Relaxed structures from a DFT study of W substituting for Al at the Σ5 (310)[001] symmetric tilt grain boundary in L12 Al3Sc

They can include metastable forms and reference structures, such as a clean host or a free molecule. Learned potentials proposed many of the starting structures, and made any amorphous part.

A periodic cell (Al131Sc44W), relaxed in r2SCAN with the first 24 atoms held:
176
Lattice="8.1732 0 0 4.0866 12.923 0 0 0 29.1493" pbc="T T T"
Al 3.065 8.679 0.652
Al 7.152 8.679 0.652
Al 3.065 2.18 0.864
Al 7.152 2.18 0.864
Al 1.022 0.281 1.239
Al 5.108 0.281 1.239
Al 5.108 6.674 1.205
Al 9.195 6.674 1.205
Al 3.065 4.714 1.862
Al 7.152 4.714 1.862
Sc 7.152 11.267 1.947
Sc 11.238 11.267 1.947
Al 3.065 8.885 27.265
Al 7.152 8.885 27.265
Al 3.065 2.257 27.366
Al 7.152 2.257 27.366
Sc 5.108 10.694 28.375
Sc 9.195 10.694 28.375
Al 7.152 12.734 28.604
Al 11.238 12.734 28.604
Sc 5.108 3.984 28.725
Sc 9.195 3.984 28.725
Al 3.065 6.12 28.768
Al 7.152 6.12 28.768
Al 5.107 9.31 2.435
Al 9.195 9.309 2.434
Al 1.022 2.918 2.507
Al 5.109 2.918 2.507
Sc 3.065 7.353 3.222
Sc 7.152 7.355 3.222
Al 3.065 0.918 3.26
Al 7.152 0.92 3.259
Al 5.108 5.425 3.859
Al 9.194 5.425 3.858
Al 5.109 11.902 3.856
Al 9.193 11.903 3.856
Sc 3.065 3.514 4.543
Sc 7.152 3.514 4.543
Al 7.151 9.945 4.493
Al 11.237 9.944 4.49
Al 1.021 1.558 5.16
Al 5.108 1.558 5.16
Al 5.108 8.01 5.157
Al 9.195 8.01 5.157
Al 3.064 6.073 5.825
Al 7.15 6.077 5.822
Sc 7.15 12.535 5.804
Sc 11.237 12.535 5.789
Al 5.106 10.587 6.435
Al 9.196 10.586 6.436
Al 5.107 4.145 6.479
Al 9.194 4.145 6.479
Al 3.064 2.192 7.114
Al 7.15 2.194 7.12
Sc 3.063 8.645 7.117
Sc 7.15 8.652 7.122
Al 1.019 0.248 7.747
Al 5.108 0.249 7.747
Al 5.105 6.713 7.76
Al 9.195 6.712 7.761
Sc 3.062 4.761 8.438
Sc 7.149 4.786 8.425
Al 7.149 11.237 8.385
Al 11.237 11.225 8.363
Al 1.012 2.828 9.08
Al 5.113 2.829 9.078
Al 5.109 9.298 9.056
Al 9.189 9.298 9.056
Sc 3.063 0.875 9.668
Sc 7.149 0.876 9.668
Al 3.062 7.341 9.76
Al 7.149 7.35 9.762
Al 5.107 5.46 10.375
Al 9.189 5.458 10.374
Al 5.053 11.912 10.382
Al 9.245 11.913 10.381
Sc 11.236 9.935 10.937
Sc 7.149 9.955 10.92
Al 3.061 3.404 11.016
Al 7.148 3.438 11.001
Al 0.945 1.446 11.663
Al 5.181 1.446 11.664
Al 5.119 8.049 11.772
Al 9.179 8.05 11.772
Al 7.15 12.505 12.292
Sc 3.063 5.993 12.397
Sc 7.149 6.004 12.402
W 11.236 12.428 12.395
Al 5.106 3.994 12.669
Al 9.191 3.994 12.67
Al 5.087 10.705 12.791
Al 9.212 10.704 12.791
Sc 3.063 2.229 13.788
Sc 7.147 2.244 13.838
Al 1.022 0.22 13.977
Al 5.105 0.22 13.976
Sc 7.15 9.017 14.142
Al 5.105 6.858 14.2
Al 9.197 6.855 14.201
Sc 3.064 9.037 14.16
Al 5.099 4.289 15.199
Al 9.206 4.287 15.2
Al 5.131 10.751 15.453
Al 9.169 10.751 15.452
Al 11.238 12.625 15.596
Al 7.152 12.643 15.745
Al 3.065 6.28 15.774
Al 7.151 6.263 15.771
Al 5.108 8.227 16.447
Al 9.197 8.226 16.448
Sc 1.025 1.675 16.503
Sc 5.104 1.676 16.502
Al 3.065 3.631 16.997
Al 7.152 3.627 16.988
Al 7.15 10.017 17.096
Al 11.237 10.031 17.063
Sc 5.108 5.584 17.782
Sc 9.195 5.583 17.783
Al 5.106 12.026 17.815
Al 9.196 12.026 17.815
Al 3.066 1.037 18.408
Al 7.153 1.038 18.406
Al 3.065 7.511 18.422
Al 7.152 7.512 18.42
Al 1.025 2.993 19.049
Al 5.106 2.993 19.049
Sc 5.107 9.432 19.102
Sc 9.195 9.431 19.102
Al 3.064 4.925 19.713
Al 7.151 4.923 19.713
Al 7.15 11.378 19.727
Al 11.237 11.377 19.718
Sc 1.02 0.396 20.347
Sc 5.112 0.395 20.347
Al 5.109 6.858 20.382
Al 9.195 6.858 20.382
Al 3.064 2.339 20.996
Al 7.151 2.339 20.995
Al 3.065 8.79 21.038
Al 7.151 8.788 21.041
Sc 5.109 4.281 21.675
Sc 9.195 4.281 21.675
Al 5.108 10.733 21.677
Al 9.195 10.733 21.678
Al 3.065 6.214 22.312
Al 7.151 6.216 22.311
Al 7.152 12.667 22.298
Al 11.239 12.665 22.299
Al 1.022 1.689 22.933
Al 5.108 1.689 22.934
Sc 5.108 8.149 22.992
Sc 9.197 8.149 22.992
Al 3.066 3.638 23.611
Al 7.152 3.638 23.612
Al 7.153 10.086 23.638
Al 11.239 10.086 23.641
Sc 5.108 12.038 24.244
Sc 9.196 12.038 24.244
Al 5.108 5.572 24.313
Al 9.195 5.572 24.313
Al 3.065 1.031 24.872
Al 7.152 1.031 24.872
Al 3.067 7.465 24.935
Al 7.153 7.465 24.935
Sc 1.022 2.97 25.481
Sc 5.109 2.97 25.481
Al 5.108 9.49 25.588
Al 9.195 9.49 25.588
Al 7.151 11.405 26.224
Al 11.238 11.405 26.224
Al 3.066 4.863 26.336
Al 7.153 4.864 26.337
Al 1.021 0.448 26.894
Al 5.108 0.448 26.893
Sc 5.108 6.901 26.94
Sc 9.195 6.901 26.94

A periodic cell (Al131Sc44W), relaxed in r2SCAN with the first 24 atoms held:
176
Lattice="8.1732 0 0 4.0866 12.923 0 0 0 29.1493" pbc="T T T"
Al 3.065 8.679 0.652
Al 7.152 8.679 0.652
Al 3.065 2.18 0.864
Al 7.152 2.18 0.864
Al 1.022 0.281 1.239
Al 5.108 0.281 1.239
Al 5.108 6.674 1.205
Al 9.195 6.674 1.205
Al 3.065 4.714 1.862
Al 7.152 4.714 1.862
Sc 7.152 11.267 1.947
Sc 11.238 11.267 1.947
Al 3.065 8.885 27.265
Al 7.152 8.885 27.265
Al 3.065 2.257 27.366
Al 7.152 2.257 27.366
Sc 5.108 10.694 28.375
Sc 9.195 10.694 28.375
Al 7.152 12.734 28.604
Al 11.238 12.734 28.604
Sc 5.108 3.984 28.725
Sc 9.195 3.984 28.725
Al 3.065 6.12 28.768
Al 7.152 6.12 28.768
Al 5.108 9.307 2.432
Al 9.195 9.307 2.434
Al 1.022 2.916 2.504
Al 5.109 2.916 2.504
Sc 3.064 7.348 3.22
Sc 7.152 7.347 3.22
Al 3.066 0.915 3.256
Al 7.151 0.915 3.256
Al 9.194 11.901 3.85
Al 5.108 5.418 3.856
Al 9.194 5.418 3.856
Al 5.107 11.897 3.851
Sc 3.064 3.506 4.539
Sc 7.152 3.505 4.539
Al 7.149 9.937 4.487
Al 11.239 9.937 4.487
Al 5.108 7.998 5.149
Al 1.021 1.553 5.16
Al 5.107 1.553 5.158
Al 9.194 7.999 5.151
Al 3.061 6.061 5.824
Al 7.153 6.06 5.824
Sc 7.151 12.529 5.786
Sc 11.237 12.53 5.787
Al 5.108 10.578 6.432
Al 9.194 10.58 6.434
Al 5.108 4.128 6.48
Al 9.194 4.127 6.483
Al 3.069 2.182 7.116
Al 7.145 2.182 7.117
Sc 3.063 8.633 7.106
Sc 7.15 8.633 7.106
Al 1.02 0.247 7.733
Al 5.107 0.251 7.735
Al 5.107 6.697 7.752
Al 9.194 6.696 7.758
Sc 3.064 4.754 8.441
Sc 7.148 4.754 8.442
Al 7.147 11.223 8.362
Al 11.238 11.224 8.362
Al 5.107 9.269 9.035
Al 9.193 9.27 9.038
Al 1.019 2.807 9.083
Al 5.106 2.813 9.082
Sc 3.067 0.858 9.678
Sc 7.145 0.858 9.679
Al 3.068 7.335 9.755
Al 7.145 7.336 9.755
Al 5.106 11.871 10.286
Al 9.192 11.882 10.316
Al 5.105 5.436 10.384
Al 9.191 5.448 10.376
Sc 7.154 9.944 10.898
Sc 11.23 9.943 10.898
Al 3.053 3.388 11.039
Al 7.159 3.389 11.039
Al 5.107 1.455 11.682
Al 1.02 1.402 11.766
Al 9.192 8.043 11.753
Al 5.107 8.072 11.787
Sc 3.065 5.997 12.386
Sc 7.147 5.995 12.386
Al 7.098 12.455 12.398
Al 11.289 12.454 12.403
Al 5.105 3.979 12.701
Al 9.193 3.999 12.679
Al 5.106 10.708 12.767
Al 9.194 10.669 12.784
Sc 3.02 2.19 13.849
Sc 7.19 2.188 13.848
Al 5.104 0.177 14.067
Sc 3.071 8.956 14.138
Sc 7.141 8.96 14.138
W 1.026 0.086 14.21
Al 5.107 6.816 14.192
Al 9.193 6.846 14.184
Al 5.111 4.288 15.226
Al 9.196 4.319 15.206
Al 9.192 10.728 15.43
Al 5.105 10.725 15.457
Al 3.063 6.295 15.78
Al 7.153 6.295 15.779
Al 7.152 12.665 15.813
Al 11.24 12.666 15.805
Al 5.109 8.241 16.418
Al 9.195 8.213 16.444
Sc 1.022 1.734 16.482
Sc 5.11 1.712 16.529
Al 3.077 3.665 17.007
Al 7.142 3.665 17.011
Al 7.18 10.04 17.078
Al 11.207 10.04 17.078
Sc 5.109 5.609 17.791
Sc 9.196 5.594 17.798
Al 9.195 12.039 17.805
Al 5.109 12.065 17.796
Al 3.076 1.047 18.413
Al 7.142 1.046 18.414
Al 3.062 7.529 18.416
Al 7.154 7.53 18.416
Al 1.023 3.012 19.066
Al 5.11 3.004 19.067
Sc 9.195 9.436 19.113
Sc 5.108 9.453 19.086
Al 3.066 4.934 19.721
Al 7.151 4.935 19.72
Al 7.16 11.387 19.726
Al 11.23 11.388 19.728
Sc 1.023 0.402 20.345
Sc 5.109 0.401 20.362
Al 5.109 6.876 20.384
Al 9.196 6.871 20.391
Al 3.064 2.351 21.005
Al 7.153 2.351 21.005
Al 3.067 8.8 21.04
Al 7.151 8.799 21.041
Sc 5.109 4.288 21.678
Sc 9.196 4.294 21.682
Al 5.109 10.74 21.675
Al 9.195 10.741 21.684
Al 3.067 6.225 22.316
Al 7.151 6.225 22.316
Al 7.152 12.672 22.303
Al 11.24 12.672 22.302
Al 1.023 1.696 22.938
Al 5.108 1.696 22.943
Sc 5.109 8.158 22.994
Sc 9.196 8.154 22.997
Al 3.066 3.644 23.617
Al 7.152 3.644 23.616
Al 7.154 10.093 23.639
Al 11.239 10.093 23.639
Sc 5.109 12.043 24.246
Al 5.108 5.578 24.315
Al 9.195 5.577 24.317
Sc 9.196 12.044 24.25
Al 3.066 1.037 24.873
Al 7.153 1.036 24.873
Al 3.067 7.469 24.937
Al 7.154 7.469 24.937
Sc 1.022 2.975 25.485
Sc 5.109 2.975 25.485
Al 5.108 9.494 25.589
Al 9.195 9.493 25.589
Al 7.151 11.407 26.225
Al 11.238 11.408 26.225
Al 3.066 4.866 26.34
Al 7.152 4.867 26.339
Al 1.021 0.452 26.896
Al 5.109 0.45 26.895
Sc 5.109 6.904 26.942
Sc 9.195 6.904 26.943

A periodic cell (Al131Sc44W), relaxed in r2SCAN with the first 24 atoms held:
176
Lattice="8.1732 0 0 4.0866 12.923 0 0 0 29.1493" pbc="T T T"
Al 3.065 8.679 0.652
Al 7.152 8.679 0.652
Al 3.065 2.18 0.864
Al 7.152 2.18 0.864
Al 1.022 0.281 1.239
Al 5.108 0.281 1.239
Al 5.108 6.674 1.205
Al 9.195 6.674 1.205
Al 3.065 4.714 1.862
Al 7.152 4.714 1.862
Sc 7.152 11.267 1.947
Sc 11.238 11.267 1.947
Al 3.065 8.885 27.265
Al 7.152 8.885 27.265
Al 3.065 2.257 27.366
Al 7.152 2.257 27.366
Sc 5.108 10.694 28.375
Sc 9.195 10.694 28.375
Al 7.152 12.734 28.604
Al 11.238 12.734 28.604
Sc 5.108 3.984 28.725
Sc 9.195 3.984 28.725
Al 3.065 6.12 28.768
Al 7.152 6.12 28.768
Al 5.108 9.31 2.434
Al 9.194 9.309 2.434
Al 1.022 2.92 2.503
Al 5.109 2.918 2.503
Sc 3.066 7.355 3.219
Sc 7.152 7.354 3.219
Al 3.065 0.917 3.254
Al 7.154 0.917 3.254
Al 5.109 5.428 3.852
Al 9.195 5.427 3.854
Al 5.107 11.902 3.851
Al 9.194 11.901 3.851
Sc 3.067 3.515 4.535
Sc 7.152 3.515 4.535
Al 7.153 9.941 4.492
Al 11.236 9.942 4.492
Al 5.109 1.56 5.149
Al 1.022 1.559 5.151
Al 5.109 8.008 5.154
Al 9.195 8.007 5.154
Al 3.064 6.075 5.819
Al 7.152 6.075 5.819
Sc 7.151 12.535 5.786
Sc 11.237 12.536 5.786
Al 5.108 10.587 6.439
Al 9.195 10.584 6.439
Al 5.108 4.144 6.472
Al 9.195 4.144 6.468
Al 3.064 2.196 7.103
Al 7.152 2.196 7.103
Sc 3.065 8.641 7.121
Sc 7.15 8.641 7.122
Al 1.021 0.256 7.723
Al 5.108 0.255 7.729
Al 5.108 6.708 7.762
Al 9.195 6.708 7.758
Sc 3.064 4.772 8.422
Sc 7.151 4.772 8.422
Al 7.148 11.231 8.367
Al 11.239 11.231 8.368
Al 1.021 2.829 9.046
Al 5.107 2.836 9.075
Al 5.108 9.269 9.059
Al 9.194 9.279 9.051
Sc 3.063 0.876 9.657
Sc 7.152 0.877 9.657
Al 3.062 7.336 9.773
Al 7.154 7.336 9.773
Al 5.107 11.887 10.299
Al 9.194 11.888 10.302
Al 5.107 5.448 10.381
Al 9.194 5.433 10.391
Sc 7.155 9.947 10.915
Sc 11.233 9.947 10.915
Al 3.054 3.417 11.015
Al 7.161 3.418 11.015
Al 1.022 1.507 11.631
Al 5.108 1.505 11.642
Al 5.107 8.044 11.783
Al 9.194 8.04 11.803
Al 7.155 12.48 12.316
Al 11.232 12.48 12.315
Sc 3.052 5.977 12.43
Sc 7.164 5.979 12.43
Al 5.107 3.999 12.671
Al 9.194 4.003 12.724
Al 5.107 10.663 12.787
Al 9.194 10.677 12.788
Sc 3.029 2.267 13.848
Sc 7.185 2.269 13.851
Al 1.02 0.182 14.015
Al 5.107 0.216 14.028
Al 5.109 6.834 14.23
Al 9.195 6.811 14.207
Sc 3.067 8.971 14.161
Sc 7.15 8.971 14.16
Al 5.105 4.282 15.209
W 9.199 4.371 15.234
Al 5.108 10.76 15.443
Al 9.194 10.777 15.439
Al 3.017 6.176 15.733
Al 7.201 6.17 15.73
Al 7.151 12.667 15.815
Al 11.241 12.665 15.818
Al 5.108 8.23 16.449
Al 9.199 8.24 16.423
Sc 1.023 1.723 16.465
Sc 5.109 1.675 16.525
Al 3.022 3.652 16.941
Al 7.195 3.652 16.936
Al 7.151 10.042 17.077
Al 11.238 10.041 17.076
Sc 5.11 5.589 17.795
Sc 9.194 5.576 17.809
Al 5.108 12.044 17.821
Al 9.196 12.035 17.832
Al 3.061 1.061 18.415
Al 7.157 1.062 18.416
Al 3.07 7.512 18.396
Al 7.147 7.513 18.396
Al 1.022 2.981 19.087
Al 5.109 3.001 19.05
Sc 5.108 9.426 19.106
Sc 9.195 9.432 19.105
Al 3.07 4.913 19.713
Al 7.146 4.914 19.714
Al 7.15 11.379 19.72
Al 11.239 11.379 19.72
Sc 1.023 0.39 20.369
Sc 5.109 0.401 20.355
Al 5.109 6.857 20.381
Al 9.195 6.858 20.387
Al 3.061 2.337 21.017
Al 7.155 2.336 21.017
Al 3.063 8.787 21.039
Al 7.154 8.787 21.039
Sc 5.109 4.279 21.677
Sc 9.195 4.279 21.69
Al 5.109 10.73 21.682
Al 9.196 10.732 21.681
Al 3.064 6.214 22.316
Al 7.153 6.215 22.315
Al 7.153 12.667 22.306
Al 11.238 12.667 22.306
Al 1.022 1.687 22.949
Al 5.109 1.689 22.944
Sc 5.109 8.145 22.99
Sc 9.196 8.147 22.994
Al 3.066 3.636 23.618
Al 7.151 3.637 23.619
Al 7.153 10.084 23.636
Al 11.239 10.085 23.636
Sc 5.109 12.036 24.249
Sc 9.196 12.036 24.25
Al 5.109 5.572 24.318
Al 9.195 5.573 24.319
Al 3.066 1.03 24.878
Al 7.154 1.03 24.878
Al 3.067 7.463 24.938
Al 7.153 7.463 24.937
Sc 1.022 2.971 25.488
Sc 5.109 2.97 25.488
Al 5.108 9.487 25.588
Al 9.195 9.488 25.589
Al 7.151 11.405 26.225
Al 11.238 11.405 26.225
Al 3.065 4.866 26.34
Al 7.152 4.865 26.34
Al 1.022 0.447 26.897
Al 5.108 0.449 26.896
Sc 5.108 6.903 26.944
Sc 9.195 6.902 26.942

A slab (Al131Sc44W), relaxed in r2SCAN with the first 24 atoms held:
176
Lattice="8.1732 0 0 4.0866 12.923 0 0 0 42.1" pbc="T T F"
Al 3.065 2.261 19.645
Al 7.152 2.261 19.645
Al 3.065 8.894 19.55
Al 7.152 8.894 19.55
Sc 5.108 10.706 20.662
Sc 9.195 10.706 20.662
Al 7.152 12.741 20.888
Al 11.238 12.741 20.888
Sc 5.108 3.992 20.997
Sc 9.195 3.992 20.997
Al 3.065 6.126 21.046
Al 7.152 6.126 21.046
Al 3.065 8.679 22.084
Al 7.152 8.679 22.084
Al 3.065 2.187 22.296
Al 7.152 2.187 22.296
Al 5.108 6.667 22.637
Al 9.195 6.667 22.637
Al 1.022 0.276 22.675
Al 5.108 0.276 22.675
Al 3.065 4.716 23.289
Al 7.152 4.716 23.289
Sc 7.152 11.261 23.374
Sc 11.238 11.261 23.374
Al 5.117 6.716 6.55
Al 9.188 6.717 6.549
Sc 7.152 8.951 6.647
Sc 3.065 8.891 6.74
Al 5.12 4.262 7.502
Al 9.18 4.263 7.504
Al 5.067 10.745 7.662
Al 9.237 10.745 7.66
Al 7.153 12.435 8.073
Al 3.066 6.255 8.193
Al 7.153 6.324 8.207
Al 11.239 12.504 8.213
Sc 1.039 1.629 8.622
Sc 5.093 1.629 8.623
Al 5.05 8.245 8.818
Al 9.251 8.245 8.816
Al 3.065 3.626 9.301
Al 7.151 3.618 9.309
Al 7.154 10.01 9.399
W 11.237 10.037 9.381
Al 5.025 11.956 10.048
Al 9.279 11.955 10.046
Sc 5.122 5.586 10.146
Sc 9.182 5.587 10.147
Al 3.067 1.001 10.612
Al 7.153 1.062 10.628
Al 7.152 7.516 10.733
Al 3.066 7.576 10.679
Al 1.023 2.966 11.302
Al 5.107 2.965 11.301
Sc 5.11 9.419 11.447
Sc 9.196 9.419 11.446
Al 11.24 11.351 11.908
Al 3.065 4.886 12.011
Al 7.153 4.882 12.019
Al 7.154 11.39 11.964
Sc 1.027 0.39 12.612
Sc 5.104 0.391 12.612
Al 5.093 6.842 12.7
Al 9.212 6.843 12.7
Al 3.065 2.329 13.263
Al 7.152 2.328 13.259
Al 3.065 8.785 13.374
Al 7.152 8.79 13.351
Sc 5.106 4.264 13.969
Sc 9.197 4.265 13.969
Al 5.092 10.739 13.963
Al 9.214 10.74 13.963
Al 3.065 6.202 14.634
Al 7.152 6.2 14.624
Al 7.152 12.674 14.567
Al 11.239 12.668 14.56
Al 1.026 1.684 15.21
Al 5.104 1.685 15.21
Sc 5.11 8.144 15.294
Sc 9.195 8.145 15.294
Al 3.065 3.633 15.901
Al 7.152 3.631 15.899
Al 7.152 10.088 15.927
Al 11.238 10.085 15.931
Sc 5.108 12.041 16.52
Sc 9.197 12.041 16.521
Al 5.111 5.567 16.61
Al 9.193 5.567 16.609
Al 3.064 1.032 17.148
Al 7.152 1.034 17.146
Al 3.065 7.459 17.232
Al 7.151 7.46 17.229
Sc 1.022 2.966 17.766
Sc 5.109 2.966 17.765
Al 5.11 9.496 17.875
Al 9.194 9.497 17.876
Al 7.153 11.412 18.505
Al 11.239 11.412 18.504
Al 3.066 4.866 18.624
Al 7.153 4.866 18.622
Al 1.022 0.451 19.174
Al 5.11 0.452 19.174
Sc 5.109 6.911 19.227
Sc 9.195 6.911 19.227
Al 1.021 2.923 23.929
Al 5.107 2.923 23.929
Al 5.109 9.308 23.863
Al 9.195 9.308 23.864
Sc 3.065 7.354 24.644
Sc 7.151 7.354 24.644
Al 3.064 0.916 24.686
Al 7.15 0.916 24.686
Al 5.107 5.429 25.287
Al 9.194 5.429 25.287
Al 5.109 11.904 25.281
Al 9.196 11.904 25.281
Al 7.152 9.945 25.919
Al 11.239 9.946 25.919
Sc 3.063 3.516 25.959
Sc 7.15 3.516 25.958
Al 1.02 1.565 26.587
Al 5.107 1.565 26.587
Al 5.108 8.012 26.576
Al 9.195 8.012 26.576
Al 3.063 6.079 27.248
Al 7.15 6.079 27.248
Sc 7.152 12.541 27.221
Sc 11.238 12.541 27.221
Al 5.107 4.146 27.904
Al 9.193 4.146 27.904
Al 5.107 10.597 27.869
Al 9.194 10.597 27.869
Al 3.064 2.208 28.544
Al 7.15 2.208 28.544
Sc 3.065 8.654 28.533
Sc 7.151 8.654 28.533
Al 1.022 0.276 29.169
Al 5.108 0.277 29.169
Al 5.108 6.727 29.18
Al 9.194 6.727 29.18
Al 7.152 11.25 29.812
Al 11.238 11.25 29.812
Sc 3.064 4.791 29.866
Sc 7.151 4.791 29.867
Al 1.022 2.849 30.499
Al 5.108 2.849 30.499
Al 5.108 9.301 30.47
Al 9.194 9.301 30.47
Sc 3.065 0.907 31.114
Sc 7.151 0.907 31.114
Al 3.064 7.376 31.181
Al 7.151 7.376 31.181
Al 5.108 11.906 31.743
Al 9.195 11.906 31.743
Al 5.108 5.421 31.834
Al 9.195 5.422 31.834
Sc 7.152 9.973 32.369
Sc 11.239 9.973 32.369
Al 3.064 3.471 32.478
Al 7.15 3.471 32.478
Al 1.022 1.52 33.117
Al 5.108 1.52 33.117
Al 5.107 8.034 33.09
Al 9.193 8.034 33.09
Sc 3.064 6.075 33.779
Sc 7.151 6.075 33.779
Al 7.151 12.476 33.857
Al 11.238 12.476 33.857
Al 5.108 4.102 34.297
Al 9.194 4.102 34.297
Al 5.11 10.724 34.255
Al 9.197 10.724 34.255
Sc 3.064 2.188 35.085
Sc 7.151 2.188 35.084
Al 1.019 0.212 35.593
Al 5.106 0.212 35.593

A slab (Al131Sc44W), relaxed in r2SCAN with the first 24 atoms held:
176
Lattice="8.1732 0 0 4.0866 12.923 0 0 0 42.1" pbc="T T F"
Al 3.065 2.261 19.645
Al 7.152 2.261 19.645
Al 3.065 8.894 19.55
Al 7.152 8.894 19.55
Sc 5.108 10.706 20.662
Sc 9.195 10.706 20.662
Al 7.152 12.741 20.888
Al 11.238 12.741 20.888
Sc 5.108 3.992 20.997
Sc 9.195 3.992 20.997
Al 3.065 6.126 21.046
Al 7.152 6.126 21.046
Al 3.065 8.679 22.084
Al 7.152 8.679 22.084
Al 3.065 2.187 22.296
Al 7.152 2.187 22.296
Al 5.108 6.667 22.637
Al 9.195 6.667 22.637
Al 1.022 0.276 22.675
Al 5.108 0.276 22.675
Al 3.065 4.716 23.289
Al 7.152 4.716 23.289
Sc 7.152 11.261 23.374
Sc 11.238 11.261 23.374
Al 5.109 6.803 6.44
Al 9.2 6.622 6.496
Sc 2.87 9.034 6.657
Sc 7.355 9.028 6.655
Al 9.196 4.22 7.474
Al 5.109 4.334 7.462
Al 5.113 10.8 7.659
W 9.195 10.678 7.983
Al 7.253 12.443 8.022
Al 11.141 12.438 8.022
Al 3.093 6.307 8.157
Al 7.131 6.306 8.155
Sc 1.023 1.577 8.607
Sc 5.113 1.639 8.625
Al 5.107 8.229 8.749
Al 9.199 8.191 8.792
Al 3.055 3.624 9.284
Al 7.164 3.624 9.281
Al 7.145 10.036 9.457
Al 11.251 10.035 9.455
Sc 5.111 5.582 10.132
Sc 9.198 5.621 10.118
Al 5.109 12.008 10.067
Al 9.198 12.049 10.136
Al 3.069 1.046 10.62
Al 7.153 1.044 10.622
Al 3.082 7.512 10.738
Al 7.142 7.512 10.74
Al 1.025 2.972 11.278
Al 5.111 2.976 11.297
Sc 5.112 9.437 11.429
Sc 9.198 9.438 11.421
Al 3.061 4.892 12.002
Al 7.161 4.892 12.003
Al 7.15 11.382 12.027
Al 11.247 11.38 12.027
Sc 1.024 0.402 12.625
Sc 5.112 0.396 12.627
Al 9.198 6.848 12.697
Al 5.112 6.853 12.695
Al 3.066 2.333 13.254
Al 7.156 2.333 13.256
Al 3.067 8.791 13.356
Al 7.153 8.792 13.356
Sc 5.111 4.269 13.958
Sc 9.197 4.258 13.961
Al 5.112 10.733 13.972
Al 9.199 10.732 13.983
Al 3.066 6.202 14.619
Al 7.155 6.203 14.618
Al 7.154 12.671 14.578
Al 11.241 12.672 14.579
Al 1.024 1.687 15.214
Al 5.11 1.686 15.212
Sc 5.111 8.145 15.292
Sc 9.197 8.143 15.294
Al 3.067 3.635 15.897
Al 7.154 3.635 15.897
Al 7.155 10.086 15.932
Al 11.239 10.085 15.932
Sc 5.111 12.041 16.524
Sc 9.197 12.041 16.535
Al 5.109 5.569 16.604
Al 9.196 5.567 16.605
Al 3.066 1.034 17.154
Al 7.153 1.034 17.155
Al 3.067 7.461 17.228
Al 7.152 7.46 17.228
Sc 1.023 2.967 17.765
Sc 5.11 2.969 17.763
Al 5.109 9.494 17.876
Al 9.196 9.494 17.878
Al 7.152 11.412 18.508
Al 11.241 11.412 18.508
Al 3.067 4.866 18.62
Al 7.153 4.866 18.621
Al 1.022 0.453 19.178
Al 5.109 0.455 19.178
Sc 5.108 6.909 19.225
Sc 9.196 6.909 19.223
Al 1.021 2.923 23.929
Al 5.107 2.923 23.929
Al 5.109 9.308 23.864
Al 9.196 9.308 23.863
Sc 3.065 7.354 24.644
Sc 7.151 7.354 24.644
Al 3.065 0.916 24.686
Al 7.15 0.916 24.686
Al 5.108 5.43 25.288
Al 9.194 5.43 25.288
Al 5.109 11.904 25.281
Al 9.196 11.905 25.281
Al 7.152 9.947 25.92
Al 11.239 9.947 25.92
Sc 3.063 3.517 25.959
Sc 7.15 3.517 25.958
Al 1.021 1.566 26.587
Al 5.107 1.566 26.587
Al 5.109 8.013 26.576
Al 9.195 8.013 26.576
Al 3.064 6.08 27.248
Al 7.15 6.08 27.248
Sc 7.152 12.542 27.221
Sc 11.239 12.542 27.222
Al 5.107 4.147 27.904
Al 9.194 4.147 27.904
Al 5.108 10.598 27.869
Al 9.195 10.598 27.869
Al 3.064 2.209 28.545
Al 7.151 2.209 28.545
Sc 3.065 8.656 28.533
Sc 7.152 8.656 28.533
Al 1.022 0.278 29.17
Al 5.109 0.279 29.17
Al 5.108 6.729 29.181
Al 9.195 6.729 29.181
Al 7.152 11.252 29.813
Al 11.239 11.252 29.813
Sc 3.065 4.793 29.867
Sc 7.151 4.793 29.867
Al 1.022 2.852 30.499
Al 5.109 2.851 30.499
Al 5.108 9.303 30.47
Al 9.195 9.303 30.47
Sc 3.065 0.909 31.115
Sc 7.152 0.909 31.115
Al 3.065 7.378 31.182
Al 7.151 7.378 31.182
Al 5.109 11.909 31.744
Al 9.196 11.909 31.744
Al 5.109 5.424 31.835
Al 9.195 5.424 31.834
Sc 7.152 9.976 32.37
Sc 11.239 9.976 32.37
Al 3.064 3.473 32.479
Al 7.151 3.473 32.479
Al 1.022 1.522 33.118
Al 5.109 1.522 33.118
Al 5.107 8.036 33.09
Al 9.194 8.036 33.09
Sc 3.064 6.078 33.779
Sc 7.151 6.078 33.779
Al 7.152 12.479 33.858
Al 11.239 12.479 33.858
Al 5.108 4.104 34.297
Al 9.195 4.104 34.297
Al 5.11 10.727 34.256
Al 9.197 10.727 34.256
Sc 3.064 2.191 35.085
Sc 7.151 2.191 35.085
Al 1.02 0.215 35.594
Al 5.106 0.215 35.593
